Relaxed crystal structures

BaThN2 (P63/mmc), relaxed in PBEsol:
{"group": "P6_3/mmc", "cell": {"a": 3.725, "c": 12.699}, "sites": [["Ba", "2c", "1/3", "2/3", 0.25], ["Th", "2a", 0, 0, 0], ["N", "4f", "1/3", "2/3", 0.5982]]}

Li2ThN2 (P-3), no spin, relaxed in r2SCAN:
{"group": "P-3", "cell": {"a": 6.407, "c": 5.501}, "sites": [["Th", "1a", 0, 0, 0], ["Th", "2d", "1/3", "2/3", 0.0275], ["Li", "6g", 0.3663, 0.3111, 0.4112], ["N", "6g", 0.3303, 0.342, 0.7719]]}
